Relaxed point defects in MgCdTe2 (P-4m2)

Each is one defect in a periodic cell, named by the atoms that it adds and removes. Nearby atoms may have rearranged, and its site needn't be the most stable one. Unless it was free, the lattice is the bulk crystal's, which may come from another functional.

Ag in place of one Mg atom (AgCd12Mg11Te24, charge -1), relaxed in r2SCAN+rVV10:
48
Lattice="-4.5888 -9.1775 -6.4538 4.5888 -9.1775 6.4538 -9.1775 4.5888 6.4538" pbc="T T T"
Cd -6.84 -6.863 -3.255
Cd -2.336 -11.502 -3.246
Cd -2.337 -6.866 -3.237
Te -2.282 -13.787 -1.576
Te -6.891 -9.17 -1.585
Te -2.293 -9.184 -1.593
Te -6.877 -4.581 -1.564
Te -2.285 -4.577 -1.569
Mg 0.001 -13.792 0.02
Mg -4.588 -9.172 -0.026
Mg -0.014 -9.175 -0.009
Mg -9.197 -4.584 -0.023
Mg -4.575 -4.572 -0.001
Mg -0.001 -4.558 0.023
Te -4.581 -11.466 1.55
Te 0.007 -16.059 1.566
Te -0.004 -11.47 1.554
Te -9.185 -6.878 1.572
Te -4.588 -6.881 1.566
Te -0.007 -6.882 1.559
Te -9.187 -2.299 1.578
Te -4.579 -2.288 1.586
Te -0.002 -2.29 1.569
Cd -6.87 -11.514 3.229
Cd -2.292 -11.476 3.218
Cd 2.279 -11.437 3.239
Cd -6.891 -6.888 3.221
Cd -2.289 -6.888 3.226
Cd 2.28 -6.932 3.24
Cd -6.885 -2.282 3.22
Cd -2.248 -2.307 3.217
Te -6.873 -13.764 4.875
Te -6.89 -9.186 4.867
Te -2.306 -9.183 4.884
Te 2.297 -9.185 4.881
Te -6.884 -4.587 4.88
Te -2.302 -4.6 4.894
Te -6.89 0.008 4.875
Ag -9.168 -13.762 6.442
Mg 0.025 -9.186 6.424
Mg 0.014 -4.603 6.447
Mg -4.592 0.005 6.447
Mg -4.604 -9.183 6.456
Mg -4.595 -4.594 6.471
Te -4.589 -6.892 8.033
Te 0.014 -6.897 8.014
Te -4.593 -2.288 8.024
Cd -2.271 -6.843 9.686

Ag in place of one Mg atom (AgCd12Mg11Te24, charge +1, atomic moments summing to 1.3 μB), relaxed in r2SCAN+rVV10:
48
Lattice="-4.5888 -9.1775 -6.4538 4.5888 -9.1775 6.4538 -9.1775 4.5888 6.4538" pbc="T T T"
Cd -6.875 -6.911 -3.262
Te -2.316 -13.761 -1.581
Te -6.888 -9.189 -1.586
Te -2.313 -9.188 -1.572
Te -6.853 -4.609 -1.605
Te -2.3 -4.595 -1.608
Mg -0.013 -13.748 -0.02
Mg -4.607 -9.188 0.008
Mg -9.118 -4.609 0.01
Mg -4.578 -4.602 -0.009
Te 0.007 -16.085 1.536
Te -4.592 -2.294 1.549
Te 0.009 -2.286 1.528
Te -4.604 -11.48 1.602
Te -0.002 -11.465 1.589
Te -9.163 -6.899 1.584
Te -4.59 -6.89 1.566
Te 0.008 -6.881 1.575
Te -9.159 -2.297 1.565
Cd -2.297 -11.467 3.23
Cd 2.298 -11.447 3.235
Cd -11.475 -6.874 3.196
Cd -6.869 -6.882 3.228
Cd -2.295 -6.883 3.207
Cd 2.295 -6.891 3.235
Cd -11.461 -2.325 3.193
Cd -6.87 -2.307 3.219
Cd -2.293 -2.279 3.182
Cd -6.892 -11.472 3.262
Te -2.284 -4.575 4.844
Te -6.852 -13.767 4.948
Te -6.883 -9.173 4.899
Te -2.325 -9.167 4.874
Te 2.272 -9.168 4.932
Te -6.878 -4.59 4.885
Te -6.868 -0.007 4.875
Mg -9.182 -4.588 6.436
Mg -4.573 -4.571 6.437
Mg -9.178 -0.017 6.412
Mg -4.595 -9.161 6.474
Mg -0.051 -9.165 6.451
Mg -0.018 -4.573 6.453
Mg -4.586 -0.011 6.463
Te -4.582 -6.851 8.044
Te -0.016 -6.864 8.039
Te -4.581 -2.305 8.053
Cd -2.306 -6.876 9.705
Ag -4.59 -4.594 12.857

Ag in place of one Mg atom (AgCd12Mg11Te24, charge +3), loosely relaxed in r2SCAN+rVV10:
48
Lattice="-4.5888 -9.1775 -6.4538 4.5888 -9.1775 6.4538 -9.1775 4.5888 6.4538" pbc="T T T"
Cd -7.074 -6.915 -3.291
Te -6.812 -4.64 -1.654
Te -2.414 -13.597 -1.581
Te -6.912 -9.156 -1.598
Te -2.312 -9.257 -1.543
Te -2.304 -4.657 -1.532
Mg -0.095 -13.776 -0.128
Mg -4.685 -13.67 0.018
Mg 0.013 -9.208 0.022
Mg -4.638 -9.092 -0.022
Mg -9.067 -4.633 -0.045
Mg -4.627 -4.629 0.022
Ag -13.191 -5.035 0.059
Te -0.498 -16.357 1.09
Te -9.121 -2.281 1.458
Te -4.564 -2.288 1.522
Te -0.086 -11.542 1.56
Te -4.575 -11.365 1.56
Te -9.15 -6.884 1.565
Te -4.588 -6.872 1.631
Te 0.039 -6.931 1.662
Te -0.122 -2.444 1.668
Cd -11.48 -6.821 3.078
Cd -6.857 -11.378 3.152
Cd -2.287 -6.875 3.244
Cd -6.844 -2.308 3.153
Cd -2.349 -11.466 3.262
Cd -6.891 -6.923 3.253
Cd -2.401 -2.327 3.303
Cd -10.943 -2.393 3.488
Te -6.698 -13.698 4.769
Te -6.939 -4.578 4.845
Te -6.872 -9.194 4.942
Te -2.164 -9.172 4.89
Te -2.386 -4.603 4.929
Te -6.895 -0.057 4.886
Te 2.661 -8.601 5.47
Mg -4.495 -9.109 6.396
Mg -4.594 0.001 6.443
Mg -4.693 -4.517 6.451
Mg -9.148 -0.079 6.468
Mg 0.045 -9.079 6.578
Te -4.575 -6.836 8.008
Te -0.2 -6.768 8.058
Te -4.605 -2.257 8.068
Cd -6.898 -7.43 9.308
Cd -6.843 -2.122 9.73
Cd -2.403 -6.923 9.78

Ag in place of one Mg atom (AgCd12Mg11Te24, atomic moments summing to 0.7 μB), relaxed in r2SCAN+rVV10:
48
Lattice="-4.5888 -9.1775 -6.4538 4.5888 -9.1775 6.4538 -9.1775 4.5888 6.4538" pbc="T T T"
Cd -2.303 -11.477 -3.227
Cd -6.877 -6.881 -3.231
Cd -2.294 -6.88 -3.226
Te -2.289 -13.788 -1.586
Te -6.9 -9.171 -1.561
Te -2.289 -9.175 -1.567
Te -6.876 -4.58 -1.575
Te -2.299 -4.561 -1.581
Mg -4.594 -9.168 -0.012
Mg -9.187 -4.584 -0.018
Mg -4.585 -4.576 0.005
Mg -0.005 -4.519 -0.004
Te -4.578 -11.469 1.549
Te 0.004 -16.094 1.603
Te 0.001 -11.492 1.554
Te -9.182 -6.872 1.578
Te -4.59 -6.879 1.568
Te -0.009 -6.849 1.55
Te -9.176 -2.289 1.575
Te -4.584 -2.284 1.584
Te -0.003 -2.234 1.607
Cd -6.867 -11.501 3.205
Cd -2.293 -11.472 3.211
Cd -6.887 -6.88 3.22
Cd -2.292 -6.887 3.217
Cd -6.882 -2.277 3.225
Cd -2.282 -2.294 3.236
Te -6.877 -13.75 4.885
Te -6.879 -9.19 4.863
Te -2.302 -9.181 4.876
Te 2.296 -9.167 4.887
Te -6.883 -4.581 4.878
Te -2.296 -4.598 4.881
Te -6.889 0.028 4.878
Mg -9.169 -9.223 6.434
Mg 0.01 -9.183 6.43
Mg -9.175 -4.58 6.45
Mg 0.009 -4.596 6.443
Mg -4.596 -9.175 6.451
Mg -4.59 -4.589 6.453
Mg -4.601 0.009 6.462
Te -4.584 -6.881 8.03
Te 0.008 -6.888 8.017
Te -4.589 -2.295 8.02
Cd -6.888 -6.839 9.671
Cd -2.278 -6.841 9.676
Cd -6.894 -2.329 9.663
Ag -4.579 -4.579 12.879

Ag in place of one Mg atom (AgCd12Mg11Te24, charge +2, atomic moments summing to 1.9 μB), relaxed in r2SCAN+rVV10:
48
Lattice="-4.5888 -9.1775 -6.4538 4.5888 -9.1775 6.4538 -9.1775 4.5888 6.4538" pbc="T T T"
Cd -6.892 -6.895 -3.233
Te -2.318 -13.752 -1.567
Te -6.863 -9.19 -1.592
Te -2.309 -9.192 -1.573
Te -6.895 -4.597 -1.587
Te -2.318 -4.601 -1.607
Mg -4.593 -9.189 0.014
Ag -13.75 -4.591 0.011
Mg -9.16 -4.61 0.029
Mg -4.598 -4.601 -0.012
Te -0.024 -16.07 1.543
Te 0.019 -2.306 1.524
Te -4.603 -11.482 1.607
Te 0.009 -11.458 1.605
Te -9.165 -6.909 1.582
Te -4.595 -6.884 1.572
Te 0.001 -6.878 1.587
Te -9.175 -2.293 1.566
Te -4.586 -2.297 1.557
Cd -6.897 -11.453 3.244
Cd -2.291 -11.471 3.227
Cd -11.464 -6.878 3.201
Cd -6.864 -6.884 3.235
Cd -2.299 -6.883 3.216
Cd -11.463 -2.332 3.197
Cd -6.874 -2.312 3.211
Cd -2.292 -2.284 3.184
Te -2.296 -4.568 4.846
Te -6.905 -13.775 4.904
Te -6.875 -9.172 4.903
Te -2.287 -9.168 4.869
Te 2.326 -9.151 4.906
Te -6.893 -4.584 4.878
Te -6.868 -0.012 4.869
Mg -9.185 -9.147 6.433
Mg -9.181 -4.588 6.443
Mg -4.588 -4.574 6.429
Mg -9.184 -0.038 6.395
Mg -4.574 -0.017 6.441
Mg -4.573 -9.166 6.464
Mg -0.017 -9.167 6.481
Mg -0.029 -4.576 6.451
Te -4.577 -6.856 8.025
Te -0.011 -6.86 8.04
Te -4.582 -2.298 8.039
Cd -6.852 -6.879 9.679
Cd -2.309 -6.902 9.684
Cd -6.874 -2.269 9.67
